Relaxed crystal structures

CsV3O6(SeO3)2 (P63), relaxed in r2SCAN:
{"group": "P6_3", "cell": {"a": 7.123, "c": 11.728}, "sites": [["Cs", "2b", "1/3", "2/3", 0], ["V", "6c", 0.1225, 0.3331, 0.3175], ["Se", "2a", 0, 0, 0.1002], ["Se", "2b", "1/3", "2/3", 0.5384], ["O", "6c", 0.0818, 0.5377, 0.2915], ["O", "6c", 0.1164, 0.8662, 0.1632], ["O", "6c", 0.1209, 0.8704, 0.8485], ["O", "6c", 0.1994, 0.7833, 0.4769]]}

Cs2Mo3O9(SeO3) (P63), relaxed in r2SCAN:
{"group": "P6_3", "cell": {"a": 7.33, "c": 12.537}, "sites": [["Cs", "2b", "1/3", "2/3", 0], ["Cs", "2b", "1/3", "2/3", 0.6318], ["Mo", "6c", 0.1352, 0.3389, 0.2981], ["Se", "2a", 0, 0, 0.0755], ["O", "6c", 0.089, 0.547, 0.2549], ["O", "6c", 0.1163, 0.8714, 0.1328], ["O", "6c", 0.1285, 0.8768, 0.8086], ["O", "6c", 0.1988, 0.7997, 0.4295]]}

CsV3O6(SeO3)(TeO3) (P63), relaxed in r2SCAN:
{"group": "P6_3", "cell": {"a": 7.149, "c": 11.771}, "sites": [["Cs", "2b", "1/3", "2/3", 0], ["V", "6c", 0.1239, 0.3354, 0.3228], ["Te", "2a", 0, 0, 0.0923], ["Se", "2b", "1/3", "2/3", 0.5473], ["O", "6c", 0.0809, 0.5394, 0.3033], ["O", "6c", 0.125, 0.8602, 0.1714], ["O", "6c", 0.1174, 0.8692, 0.8564], ["O", "6c", 0.1999, 0.784, 0.4863]]}

KV3O6(SeO3)(TeO3) (P63), relaxed in r2SCAN:
{"group": "P6_3", "cell": {"a": 7.104, "c": 11.677}, "sites": [["K", "2b", "1/3", "2/3", 0], ["V", "6c", 0.1235, 0.3357, 0.368], ["Te", "2a", 0, 0, 0.1356], ["Se", "2b", "1/3", "2/3", 0.5953], ["O", "6c", 0.0785, 0.5402, 0.3501], ["O", "6c", 0.1281, 0.8615, 0.2159], ["O", "6c", 0.12, 0.8697, 0.903], ["O", "6c", 0.1995, 0.7846, 0.5333]]}

CsNb3O6(SeO3)(TeO3) (P63), relaxed in r2SCAN:
{"group": "P6_3", "cell": {"a": 7.404, "c": 12.165}, "sites": [["Cs", "2b", "1/3", "2/3", 0], ["Nb", "6c", 0.1385, 0.3328, 0.3288], ["Te", "2a", 0, 0, 0.0923], ["Se", "2b", "1/3", "2/3", 0.5577], ["O", "6c", 0.0834, 0.547, 0.3079], ["O", "6c", 0.131, 0.8788, 0.172], ["O", "6c", 0.1253, 0.8803, 0.8686], ["O", "6c", 0.2174, 0.792, 0.4975]]}

Cs2Mo3O9(TeO3) (P63), relaxed in r2SCAN:
{"group": "P6_3", "cell": {"a": 7.427, "c": 12.292}, "sites": [["Cs", "2b", "1/3", "2/3", 0], ["Cs", "2b", "1/3", "2/3", 0.6364], ["Mo", "6c", 0.135, 0.3388, 0.3], ["Te", "2a", 0, 0, 0.064], ["O", "6c", 0.0894, 0.5452, 0.2615], ["O", "6c", 0.1155, 0.8576, 0.1364], ["O", "6c", 0.1235, 0.8736, 0.8114], ["O", "6c", 0.185, 0.7958, 0.4355]]}

CsV3O6(SeO3)(TeO3) (P63), relaxed in PBEsol:
{"group": "P6_3", "cell": {"a": 7.113, "c": 11.66}, "sites": [["Cs", "2b", "1/3", "2/3", 0], ["V", "6c", 0.1254, 0.3348, 0.3277], ["Te", "2a", 0, 0, 0.0939], ["Se", "2b", "1/3", "2/3", 0.5549], ["O", "6c", 0.082, 0.5412, 0.31], ["O", "6c", 0.1263, 0.8589, 0.1752], ["O", "6c", 0.1191, 0.8721, 0.8615], ["O", "6c", 0.1976, 0.7851, 0.4933]]}

BaV3O6(AsO3)(TeO3) (P63), relaxed in PBEsol:
{"group": "P6_3", "cell": {"a": 7.129, "c": 11.284}, "sites": [["Ba", "2b", "1/3", "2/3", 0], ["V", "6c", 0.1299, 0.338, 0.4041], ["Te", "2a", 0, 0, 0.1627], ["As", "2b", "1/3", "2/3", 0.6386], ["O", "6c", 0.0739, 0.5364, 0.3825], ["O", "6c", 0.12, 0.8521, 0.247], ["O", "6c", 0.1189, 0.8686, 0.9375], ["O", "6c", 0.1876, 0.777, 0.5649]]}

CsZnSb(SO4)3 (P63), relaxed in r2SCAN:
{"group": "P6_3", "cell": {"a": 8.483, "c": 8.722}, "sites": [["Cs", "2a", 0, 0, 0], ["Zn", "2b", "1/3", "2/3", 0.4575], ["Sb", "2b", "1/3", "2/3", 0.9367], ["S", "6c", 0.4175, -0.0208, 0.1915], ["O", "6c", 0.5819, 0.1159, 0.1125], ["O", "6c", 0.5299, 0.114, 0.8044], ["O", "6c", 0.2934, 0.8407, 0.0667], ["O", "6c", 0.6914, 0.9497, 0.7573]]}

CsCdSb(SO4)3 (P63), relaxed in PBEsol:
{"group": "P6_3", "cell": {"a": 8.65, "c": 9.222}, "sites": [["Cs", "2a", 0, 0, 0], ["Cd", "2b", "1/3", "2/3", 0.5052], ["Sb", "2b", "1/3", "2/3", 1.0051], ["S", "6c", 0.3713, 0.9802, 0.2306], ["O", "6c", 0.5442, 0.1017, 0.1632], ["O", "6c", 0.5984, 0.0915, 0.866], ["O", "6c", 0.2644, 0.8187, 0.1223], ["O", "6c", 0.7443, 0.9447, 0.7504]]}

RbLiTeS3O12 (P63), relaxed in r2SCAN:
{"group": "P6_3", "cell": {"a": 8.754, "c": 8.123}, "sites": [["Rb", "2a", 0, 0, 0], ["Li", "2b", "1/3", "2/3", 0.5197], ["Te", "2b", "1/3", "2/3", 0.9853], ["S", "6c", 0.3385, 0.9526, 0.2675], ["O", "6c", 0.5288, 0.0726, 0.256], ["O", "6c", 0.715, 0.1679, 0.905], ["O", "6c", 0.2845, 0.8303, 0.101], ["O", "6c", 0.7628, 0.9602, 0.748]]}

FrV3O6(TeO3)2 (P63), relaxed in r2SCAN:
{"group": "P6_3", "cell": {"a": 7.222, "c": 11.657}, "sites": [["Fr", "2b", "1/3", "2/3", 0], ["V", "6c", 0.1245, 0.334, 0.3232], ["Te", "2a", 0, 0, 0.0901], ["Te", "2b", "1/3", "2/3", 0.5631], ["O", "6c", 0.0831, 0.5369, 0.3028], ["O", "6c", 0.1195, 0.857, 0.1708], ["O", "6c", 0.1161, 0.8684, 0.8538], ["O", "6c", 0.19, 0.7876, 0.4875]]}

CsV3O6(SeO3)(TeO3) (P63), relaxed in r2SCAN:
{"group": "P6_3", "cell": {"a": 7.176, "c": 11.535}, "sites": [["Cs", "2b", "1/3", "2/3", 0], ["V", "6c", 0.1225, 0.3319, 0.3205], ["Se", "2a", 0, 0, 0.0992], ["Te", "2b", "1/3", "2/3", 0.5591], ["O", "6c", 0.083, 0.5356, 0.2929], ["O", "6c", 0.1127, 0.8639, 0.1636], ["O", "6c", 0.1209, 0.8697, 0.8487], ["O", "6c", 0.1902, 0.7869, 0.4812]]}
